Relaxed surfaces of In4Se3S2 (C2/m)

Miller indices refer to the conventional cell with roughly a = 20.6 Å, b = 4.0 Å, c = 14.1 Å, beta = 112.4°. A slab's termination, or an adsorbate's site, needn't be the most stable one. Unless it was free, the lattice is the bulk crystal's, which may come from another functional.

A (100) slab (16 In, 8 S and 12 Se atoms), relaxed in r2SCAN+rVV10 with the first 22 atoms held:
36
Lattice="3.9558 0 0 0 13.8834 0 0 0 34.2677" pbc="T T F"
In 0 7.627 11.542
In 1.978 11.103 11.653
In 1.978 1.264 13.293
In 0 4.741 13.404
Se 0 7.224 14.114
Se 1.978 10.494 14.117
S 0 0.218 14.277
S 1.978 3.554 14.426
In 0 11.713 15.509
In 1.978 7.255 16.492
Se 1.978 12.853 17.076
Se 0 9.548 17.192
In 0 1.262 17.776
In 1.978 10.688 18.759
S 0 4.964 19.841
S 1.978 8.299 19.99
Se 1.978 1.294 20.154
Se 0 11.907 20.15
In 1.978 3.777 20.864
In 0 7.253 20.975
In 0 11.298 22.615
In 1.978 0.891 22.725
In 0 11.532 7.757
Se 1.978 13.784 7.802
In 0 0.662 9.543
S 1.978 8.884 10.512
S 0 12.193 10.656
Se 1.978 1.988 10.808
Se 0 5.17 10.879
Se 1.978 3.348 23.389
Se 0 6.53 23.459
S 1.978 10.208 23.612
S 0 13.517 23.756
In 1.978 7.856 24.724
Se 0 8.618 26.466
In 1.978 10.869 26.511

A (20-1) slab (16 In, 8 S and 12 Se atoms), relaxed in r2SCAN+rVV10 with the first 20 atoms held:
36
Lattice="3.9558 0 0 1.9779 13.6955 0 0 0 34.5542" pbc="T T F"
Se 3.956 5.17 12.058
Se 3.956 8.927 13.047
Se 3.956 12.725 13.72
In 3.956 0.931 14.091
In 3.956 6.625 14.216
Se 1.978 2.772 14.282
In 1.978 10.569 14.767
S 1.978 6.452 15.773
In 1.978 4.003 16.501
S 3.956 0.02 16.62
S 3.956 3.906 17.935
In 3.956 13.619 18.053
S 3.956 11.17 18.781
In 3.956 7.052 19.787
Se 1.978 1.154 20.273
In 1.978 10.996 20.338
In 3.956 2.994 20.463
Se 1.978 4.896 20.834
Se 1.978 8.694 21.507
Se 1.978 12.452 22.496
S 3.956 10.334 6.988
In 1.978 10.06 8.314
S 1.978 7.649 9.35
In 1.978 3.614 10.447
Se 1.978 11.322 10.631
In 3.956 7.51 10.853
In 3.956 13.044 11.092
Se 3.956 1.288 11.278
Se 3.956 2.638 23.277
In 1.978 4.577 23.463
In 1.978 10.112 23.701
Se 3.956 6.299 23.923
In 1.978 0.312 24.107
S 3.956 9.972 25.204
In 3.956 7.561 26.24
S 1.978 7.288 27.566

A (40-1) slab (24 In, 12 S and 18 Se atoms), relaxed in r2SCAN+rVV10 with the first 34 atoms held:
54
Lattice="3.9558 0 0 1.9779 25.6694 0 0 0 32.1185" pbc="T T F"
In 3.956 5.85 11.839
Se 3.956 1.161 12.169
S 1.978 17.233 12.212
In 1.978 24.259 12.409
In 3.956 9.872 12.704
Se 1.978 7.482 12.884
S 3.956 14.071 13.284
In 3.956 16.616 13.509
In 3.956 20.98 13.568
S 3.956 23.525 13.793
Se 3.956 4.445 14.193
In 1.978 2.054 14.373
In 1.978 13.336 14.668
Se 1.978 10.765 14.908
S 1.978 20.363 14.865
In 1.978 6.076 15.238
Se 3.956 16.943 16.026
Se 3.956 7.717 16.093
In 1.978 18.584 16.88
Se 1.978 13.895 17.211
S 1.978 4.297 17.253
In 1.978 11.324 17.45
In 1.978 22.606 17.746
Se 3.956 20.216 17.926
S 3.956 1.135 18.326
In 3.956 3.68 18.55
In 3.956 8.044 18.61
S 3.956 10.589 18.834
Se 1.978 17.178 19.235
In 3.956 14.788 19.414
In 1.978 0.401 19.71
S 1.978 7.427 19.907
Se 3.956 23.499 19.95
In 3.956 18.81 20.28
S 3.956 4.773 7.104
In 1.978 3.899 8.149
S 1.978 1.355 8.314
Se 3.956 17.661 8.959
In 3.956 0.517 9.607
In 1.978 15.58 9.651
Se 1.978 23.649 9.941
In 1.978 19.043 10.296
Se 1.978 4.486 10.77
Se 3.956 20.721 10.984
Se 3.956 3.939 21.134
Se 1.978 20.174 21.348
In 1.978 5.617 21.822
Se 1.978 1.011 22.178
In 1.978 9.08 22.468
In 3.956 24.143 22.511
Se 3.956 6.999 23.159
S 1.978 23.305 23.804
In 1.978 20.761 23.969
S 3.956 19.887 25.014
